Relaxed structures from a DFT study of Mo(C6H6) adsorbed on Mo(110)

They can include metastable forms and reference structures, such as a clean host or a free molecule. Learned potentials proposed many of the starting structures, and made any amorphous part.

A slab (C6H6Mo65), relaxed in rev-vdW-DF2 with the first 32 atoms held:
77
Lattice="10.9074 0 0 -3.6358 10.2836 0 0 0 25" pbc="T T F"
Mo 0 0 6
Mo 2.727 0 6
Mo 5.454 0 6
Mo 8.181 0 6
Mo -0.909 2.571 6
Mo 1.818 2.571 6
Mo 4.545 2.571 6
Mo 7.272 2.571 6
Mo -1.818 5.142 6
Mo 0.909 5.142 6
Mo 3.636 5.142 6
Mo 6.363 5.142 6
Mo -2.727 7.713 6
Mo 0 7.713 6
Mo 2.727 7.713 6
Mo 5.454 7.713 6
Mo 0.909 1.285 8.226
Mo 3.636 1.285 8.226
Mo 6.363 1.285 8.226
Mo 9.089 1.285 8.226
Mo 0 3.856 8.226
Mo 2.727 3.856 8.226
Mo 5.454 3.856 8.226
Mo 8.181 3.856 8.226
Mo -0.909 6.427 8.226
Mo 1.818 6.427 8.226
Mo 4.545 6.427 8.226
Mo 7.272 6.427 8.226
Mo -1.818 8.998 8.226
Mo 0.909 8.998 8.226
Mo 3.636 8.998 8.226
Mo 6.363 8.998 8.226
Mo 0.94 5.184 10.418
Mo -0.002 7.721 10.445
Mo 5.447 7.701 10.446
Mo -0.007 0.018 10.476
Mo 2.7 0.011 10.488
Mo 7.276 2.544 10.461
Mo 9.987 2.542 10.455
Mo 1.821 2.584 10.455
Mo 4.539 2.572 10.46
Mo -1.798 5.148 10.454
Mo 3.646 5.14 10.465
Mo 6.365 5.145 10.465
Mo 2.732 7.728 10.472
Mo 8.173 7.713 10.472
Mo 1.8 10.279 10.463
Mo 4.541 10.266 10.451
Mo 0.07 3.898 12.548
Mo 3.604 1.29 12.607
Mo 6.334 1.297 12.591
Mo 2.763 3.84 12.625
Mo 8.112 3.843 12.632
Mo 5.41 3.853 12.627
Mo -0.928 6.4 12.644
Mo 1.801 6.433 12.568
Mo 4.551 6.406 12.589
Mo 7.268 6.395 12.612
Mo -1.742 8.947 12.622
Mo 0.902 8.998 12.613
Mo 3.625 9.019 12.608
Mo 6.333 9.004 12.627
Mo 0.879 1.287 12.798
Mo 9.029 1.295 12.815
Mo 9.741 3.139 14.47
C -2.876 9.751 14.564
H -1.963 9.108 14.744
C 5.567 9.879 14.684
C 6.76 9.037 14.751
H 4.627 9.401 15.012
C 0.913 0.82 15.084
C 9.33 0.989 15.248
H 6.751 8.104 15.322
H 1.888 1.111 15.479
C -0.263 1.466 15.616
H 8.486 1.266 15.892
H -0.148 2.087 16.524

A slab (C6H6Mo65), relaxed in rev-vdW-DF2 with the first 32 atoms held:
77
Lattice="10.9074 0 0 -3.6358 10.2836 0 0 0 25" pbc="T T F"
Mo 0 0 6
Mo 2.727 0 6
Mo 5.454 0 6
Mo 8.181 0 6
Mo -0.909 2.571 6
Mo 1.818 2.571 6
Mo 4.545 2.571 6
Mo 7.272 2.571 6
Mo -1.818 5.142 6
Mo 0.909 5.142 6
Mo 3.636 5.142 6
Mo 6.363 5.142 6
Mo -2.727 7.713 6
Mo 0 7.713 6
Mo 2.727 7.713 6
Mo 5.454 7.713 6
Mo 0.909 1.285 8.226
Mo 3.636 1.285 8.226
Mo 6.363 1.285 8.226
Mo 9.089 1.285 8.226
Mo 0 3.856 8.226
Mo 2.727 3.856 8.226
Mo 5.454 3.856 8.226
Mo 8.181 3.856 8.226
Mo -0.909 6.427 8.226
Mo 1.818 6.427 8.226
Mo 4.545 6.427 8.226
Mo 7.272 6.427 8.226
Mo -1.818 8.998 8.226
Mo 0.909 8.998 8.226
Mo 3.636 8.998 8.226
Mo 6.363 8.998 8.226
Mo 1.831 2.589 10.446
Mo 0.006 0.008 10.455
Mo 2.728 0.005 10.461
Mo -0.905 2.574 10.461
Mo 4.551 2.568 10.465
Mo 7.276 2.568 10.46
Mo 0.904 5.147 10.465
Mo 3.634 5.139 10.467
Mo 6.368 5.135 10.465
Mo 9.088 5.143 10.454
Mo -0.005 7.716 10.459
Mo 2.718 7.715 10.465
Mo 5.441 7.695 10.45
Mo 8.176 7.706 10.464
Mo 1.82 10.282 10.454
Mo 4.54 10.277 10.464
Mo 0.916 1.298 12.637
Mo 3.659 1.281 12.592
Mo 6.387 1.285 12.61
Mo 8.188 3.844 12.61
Mo -0.013 3.876 12.593
Mo 2.723 3.851 12.593
Mo 5.446 3.859 12.605
Mo -0.917 6.449 12.61
Mo 1.822 6.421 12.605
Mo 4.544 6.427 12.585
Mo 7.305 6.383 12.625
Mo 6.316 8.932 12.601
Mo 0.896 9.002 12.61
Mo 3.582 9.015 12.625
Mo 9.083 1.287 12.669
Mo -1.809 8.992 12.671
Mo 7.199 10.158 14.508
H 2.347 1.445 15.854
H 0.188 2.703 15.965
C 1.421 0.918 16.086
C 0.202 1.629 16.153
H -1.256 9.242 16.222
C -2.195 9.792 16.289
C 9.893 0.939 16.399
H 8.948 1.482 16.414
C 7.509 9.119 16.63
C 6.287 9.827 16.674
H 7.517 8.04 16.785
H 5.357 9.293 16.866

A slab (C6H6Mo65), relaxed in rev-vdW-DF2 with the first 32 atoms held:
77
Lattice="10.9074 0 0 -3.6358 10.2836 0 0 0 25" pbc="T T F"
Mo 0 0 6
Mo 2.727 0 6
Mo 5.454 0 6
Mo 8.181 0 6
Mo -0.909 2.571 6
Mo 1.818 2.571 6
Mo 4.545 2.571 6
Mo 7.272 2.571 6
Mo -1.818 5.142 6
Mo 0.909 5.142 6
Mo 3.636 5.142 6
Mo 6.363 5.142 6
Mo -2.727 7.713 6
Mo 0 7.713 6
Mo 2.727 7.713 6
Mo 5.454 7.713 6
Mo 0.909 1.285 8.226
Mo 3.636 1.285 8.226
Mo 6.363 1.285 8.226
Mo 9.089 1.285 8.226
Mo 0 3.856 8.226
Mo 2.727 3.856 8.226
Mo 5.454 3.856 8.226
Mo 8.181 3.856 8.226
Mo -0.909 6.427 8.226
Mo 1.818 6.427 8.226
Mo 4.545 6.427 8.226
Mo 7.272 6.427 8.226
Mo -1.818 8.998 8.226
Mo 0.909 8.998 8.226
Mo 3.636 8.998 8.226
Mo 6.363 8.998 8.226
Mo 1.84 2.604 10.435
Mo 3.619 5.131 10.441
Mo -3.614 10.277 10.424
Mo 2.74 0.015 10.466
Mo 4.56 2.563 10.461
Mo 7.277 2.562 10.454
Mo 9.989 2.578 10.456
Mo 6.36 5.138 10.463
Mo 0.901 5.152 10.451
Mo 9.075 5.157 10.469
Mo 0.008 7.712 10.451
Mo 2.727 7.715 10.469
Mo 5.451 7.698 10.46
Mo 8.148 7.704 10.484
Mo 1.826 10.276 10.477
Mo 4.566 10.268 10.489
Mo 6.376 1.26 12.628
Mo 9.096 1.345 12.629
Mo 0.944 1.372 12.565
Mo 5.462 3.783 12.573
Mo 8.169 3.845 12.611
Mo -0.026 3.896 12.612
Mo 2.721 3.851 12.568
Mo -0.866 6.374 12.633
Mo 1.801 6.441 12.599
Mo 4.527 6.373 12.568
Mo -1.708 8.916 12.636
Mo 0.941 8.98 12.649
Mo 3.603 1.252 12.662
Mo 7.256 6.396 12.736
Mo 3.641 9.021 12.661
Mo 6.408 9.127 12.783
C 5.624 6.881 14.474
C 5.169 8.307 14.483
Mo -2.785 10.073 14.457
H 4.794 6.124 14.657
H 4.076 8.443 14.737
C 6.862 6.51 15.134
C 6.023 9.273 15.217
H 7.063 5.447 15.293
H 5.501 10.169 15.566
C 7.574 7.448 15.902
C 7.132 8.782 16.019
H -2.474 7.113 16.485
H 7.477 9.387 16.87

A slab (C6H6Mo65), relaxed in rev-vdW-DF2 with the first 32 atoms held:
77
Lattice="10.9074 0 0 -3.6358 10.2836 0 0 0 25" pbc="T T F"
Mo 0 0 6
Mo 2.727 0 6
Mo 5.454 0 6
Mo 8.181 0 6
Mo -0.909 2.571 6
Mo 1.818 2.571 6
Mo 4.545 2.571 6
Mo 7.272 2.571 6
Mo -1.818 5.142 6
Mo 0.909 5.142 6
Mo 3.636 5.142 6
Mo 6.363 5.142 6
Mo -2.727 7.713 6
Mo 0 7.713 6
Mo 2.727 7.713 6
Mo 5.454 7.713 6
Mo 0.909 1.285 8.226
Mo 3.636 1.285 8.226
Mo 6.363 1.285 8.226
Mo 9.089 1.285 8.226
Mo 0 3.856 8.226
Mo 2.727 3.856 8.226
Mo 5.454 3.856 8.226
Mo 8.181 3.856 8.226
Mo -0.909 6.427 8.226
Mo 1.818 6.427 8.226
Mo 4.545 6.427 8.226
Mo 7.272 6.427 8.226
Mo -1.818 8.998 8.226
Mo 0.909 8.998 8.226
Mo 3.636 8.998 8.226
Mo 6.363 8.998 8.226
Mo 0.896 5.123 10.446
Mo 5.458 0.006 10.464
Mo 8.193 0.017 10.451
Mo -0.908 2.573 10.467
Mo 1.823 2.566 10.466
Mo 4.546 2.569 10.454
Mo 7.266 2.578 10.465
Mo 3.632 5.138 10.461
Mo 6.358 5.145 10.459
Mo 9.083 5.145 10.465
Mo -0.002 7.708 10.461
Mo 2.721 7.704 10.454
Mo 5.458 7.719 10.465
Mo 8.179 7.714 10.454
Mo -3.628 10.28 10.465
Mo -0.904 10.28 10.46
Mo 0.904 1.291 12.605
Mo 3.644 1.263 12.61
Mo 6.33 1.328 12.625
Mo 9.089 1.284 12.585
Mo 2.739 3.836 12.593
Mo 0.003 3.861 12.592
Mo 5.446 3.868 12.61
Mo 8.188 3.853 12.605
Mo -0.933 6.431 12.593
Mo 1.809 6.414 12.636
Mo 7.248 6.427 12.61
Mo -1.804 8.994 12.61
Mo 6.414 8.981 12.624
Mo 3.68 9.061 12.605
Mo 4.553 6.423 12.67
Mo 0.902 9.004 12.671
Mo 2.804 7.82 14.509
H 2.436 4.984 15.927
H 0.343 6.35 15.901
C 2.482 6.054 16.133
C 1.299 6.826 16.117
H 4.654 6.086 16.338
C 1.358 8.23 16.338
H 0.447 8.828 16.304
C 3.739 6.677 16.357
C 3.787 8.066 16.66
C 2.603 8.836 16.655
H 4.748 8.548 16.837
H 2.653 9.911 16.828

A slab (C6H6Mo65), relaxed in rev-vdW-DF2 with the first 32 atoms held:
77
Lattice="10.9074 0 0 -3.6358 10.2836 0 0 0 25" pbc="T T F"
Mo 0 0 6
Mo 2.727 0 6
Mo 5.454 0 6
Mo 8.181 0 6
Mo -0.909 2.571 6
Mo 1.818 2.571 6
Mo 4.545 2.571 6
Mo 7.272 2.571 6
Mo -1.818 5.142 6
Mo 0.909 5.142 6
Mo 3.636 5.142 6
Mo 6.363 5.142 6
Mo -2.727 7.713 6
Mo 0 7.713 6
Mo 2.727 7.713 6
Mo 5.454 7.713 6
Mo 0.909 1.285 8.226
Mo 3.636 1.285 8.226
Mo 6.363 1.285 8.226
Mo 9.089 1.285 8.226
Mo 0 3.856 8.226
Mo 2.727 3.856 8.226
Mo 5.454 3.856 8.226
Mo 8.181 3.856 8.226
Mo -0.909 6.427 8.226
Mo 1.818 6.427 8.226
Mo 4.545 6.427 8.226
Mo 7.272 6.427 8.226
Mo -1.818 8.998 8.226
Mo 0.909 8.998 8.226
Mo 3.636 8.998 8.226
Mo 6.363 8.998 8.226
Mo 4.573 2.582 10.434
Mo 8.179 7.681 10.434
Mo 2.72 0.005 10.455
Mo 5.454 0.008 10.464
Mo 8.166 0.002 10.454
Mo -0.894 2.561 10.475
Mo 1.829 2.58 10.464
Mo 7.283 2.563 10.461
Mo -1.807 5.133 10.461
Mo 3.634 5.149 10.475
Mo 6.368 5.137 10.466
Mo 0.901 5.154 10.455
Mo -0.008 7.709 10.464
Mo 2.715 7.72 10.474
Mo 5.446 7.712 10.475
Mo 7.266 10.27 10.463
Mo 3.677 1.323 12.617
Mo 6.393 1.272 12.628
Mo 9.091 1.302 12.647
Mo 5.47 3.849 12.591
Mo 2.761 3.89 12.566
Mo 8.176 3.859 12.599
Mo -0.886 6.401 12.628
Mo 4.547 6.425 12.611
Mo 7.282 6.412 12.591
Mo 1.804 6.455 12.613
Mo -1.841 8.945 12.614
Mo 3.605 9.002 12.613
Mo 6.342 8.954 12.565
Mo -0.014 3.847 12.65
Mo 0.895 9.008 12.708
Mo 0.889 1.3 12.763
Mo 2.69 0.019 14.49
C -0.343 1.258 14.636
C 0.51 2.459 14.647
H 9.454 1.441 14.764
H -0.029 3.446 14.776
C 0.193 0.073 15.313
C 1.796 2.336 15.34
H 2.463 3.206 15.324
H 6.862 9.441 15.279
C 1.224 0.153 16.273
C 2.05 1.323 16.288
H 2.869 1.432 17.002
H -2.25 9.614 16.972

A slab (C6H6Mo65), relaxed in rev-vdW-DF2 with the first 32 atoms held:
77
Lattice="10.9074 0 0 -3.6358 10.2836 0 0 0 25" pbc="T T F"
Mo 0 0 6
Mo 2.727 0 6
Mo 5.454 0 6
Mo 8.181 0 6
Mo -0.909 2.571 6
Mo 1.818 2.571 6
Mo 4.545 2.571 6
Mo 7.272 2.571 6
Mo -1.818 5.142 6
Mo 0.909 5.142 6
Mo 3.636 5.142 6
Mo 6.363 5.142 6
Mo -2.727 7.713 6
Mo 0 7.713 6
Mo 2.727 7.713 6
Mo 5.454 7.713 6
Mo 0.909 1.285 8.226
Mo 3.636 1.285 8.226
Mo 6.363 1.285 8.226
Mo 9.089 1.285 8.226
Mo 0 3.856 8.226
Mo 2.727 3.856 8.226
Mo 5.454 3.856 8.226
Mo 8.181 3.856 8.226
Mo -0.909 6.427 8.226
Mo 1.818 6.427 8.226
Mo 4.545 6.427 8.226
Mo 7.272 6.427 8.226
Mo -1.818 8.998 8.226
Mo 0.909 8.998 8.226
Mo 3.636 8.998 8.226
Mo 6.363 8.998 8.226
Mo 2.71 0.01 10.442
Mo 1.846 2.587 10.446
Mo 4.571 2.594 10.442
Mo 9.993 2.581 10.448
Mo 7.269 10.248 10.434
Mo 8.175 0 10.45
Mo 7.281 2.571 10.465
Mo 3.636 5.148 10.457
Mo 6.365 5.137 10.46
Mo 9.079 5.145 10.46
Mo 0.897 5.152 10.481
Mo -2.71 7.699 10.454
Mo -0.006 7.736 10.473
Mo 2.726 7.71 10.457
Mo 5.46 7.697 10.475
Mo 1.821 10.277 10.476
Mo 0.797 1.315 12.598
Mo 3.68 1.27 12.647
Mo 6.402 1.27 12.626
Mo 9.023 1.282 12.628
Mo -0.002 3.847 12.634
Mo 5.441 3.839 12.578
Mo 8.211 3.851 12.607
Mo 1.863 6.39 12.61
Mo 4.52 6.406 12.597
Mo 0.968 8.976 12.622
Mo 3.642 8.976 12.617
Mo 6.325 9.038 12.593
Mo 2.714 3.809 12.652
Mo -0.863 6.403 12.74
Mo 7.3 6.445 12.688
Mo -1.78 9.035 12.759
Mo 2.123 0.94 14.465
C 7.571 8.233 14.615
C -0.869 7.917 14.784
C 8.508 5.945 14.864
C -1.046 6.474 14.916
C 7.367 6.809 14.879
C -2.008 8.838 14.899
H 6.708 8.88 14.892
H 0.096 8.303 15.139
H 8.373 4.911 15.205
H 6.435 6.472 15.337
H -0.274 5.897 15.43
H -1.967 9.564 15.762

A slab (C6H6Mo65), relaxed in rev-vdW-DF2 with the first 32 atoms held:
77
Lattice="10.9074 0 0 -3.6358 10.2836 0 0 0 25" pbc="T T F"
Mo 0 0 6
Mo 2.727 0 6
Mo 5.454 0 6
Mo 8.181 0 6
Mo -0.909 2.571 6
Mo 1.818 2.571 6
Mo 4.545 2.571 6
Mo 7.272 2.571 6
Mo -1.818 5.142 6
Mo 0.909 5.142 6
Mo 3.636 5.142 6
Mo 6.363 5.142 6
Mo -2.727 7.713 6
Mo 0 7.713 6
Mo 2.727 7.713 6
Mo 5.454 7.713 6
Mo 0.909 1.285 8.226
Mo 3.636 1.285 8.226
Mo 6.363 1.285 8.226
Mo 9.089 1.285 8.226
Mo 0 3.856 8.226
Mo 2.727 3.856 8.226
Mo 5.454 3.856 8.226
Mo 8.181 3.856 8.226
Mo -0.909 6.427 8.226
Mo 1.818 6.427 8.226
Mo 4.545 6.427 8.226
Mo 7.272 6.427 8.226
Mo -1.818 8.998 8.226
Mo 0.909 8.998 8.226
Mo 3.636 8.998 8.226
Mo 6.363 8.998 8.226
Mo 1.82 2.579 10.447
Mo -1.806 5.167 10.433
Mo 5.446 7.708 10.447
Mo 1.798 10.264 10.433
Mo 2.711 0.007 10.474
Mo 10.904 0.002 10.45
Mo -0.897 2.578 10.469
Mo 4.536 2.561 10.466
Mo 7.285 2.561 10.45
Mo 0.911 5.139 10.476
Mo 3.636 5.141 10.468
Mo 6.368 5.153 10.466
Mo 0.002 7.711 10.459
Mo 2.73 7.711 10.476
Mo 8.168 7.725 10.474
Mo 4.542 10.27 10.469
Mo 3.632 1.317 12.61
Mo 6.348 1.302 12.649
Mo 0.018 3.873 12.606
Mo 2.745 3.859 12.617
Mo 8.16 3.864 12.649
Mo -0.928 6.42 12.592
Mo 1.811 6.432 12.602
Mo 4.548 6.409 12.617
Mo 7.241 6.42 12.609
Mo -1.755 8.954 12.616
Mo 0.909 9.018 12.592
Mo 3.626 8.974 12.605
Mo 0.894 1.287 12.693
Mo 5.414 3.884 12.656
Mo 6.354 9.011 12.692
Mo 9.103 1.275 12.783
Mo 7.314 2.54 14.453
C -2.904 9.766 14.634
C 0.899 0.907 14.879
C -0.277 1.733 14.851
H -2.013 9.136 14.87
C 6.715 9.132 14.876
C 5.545 9.966 14.851
C 9.281 1.149 14.965
H -0.178 2.768 15.201
H 4.603 9.527 15.2
H 1.817 1.283 15.333
H 6.667 8.142 15.334
H 8.653 1.592 15.8
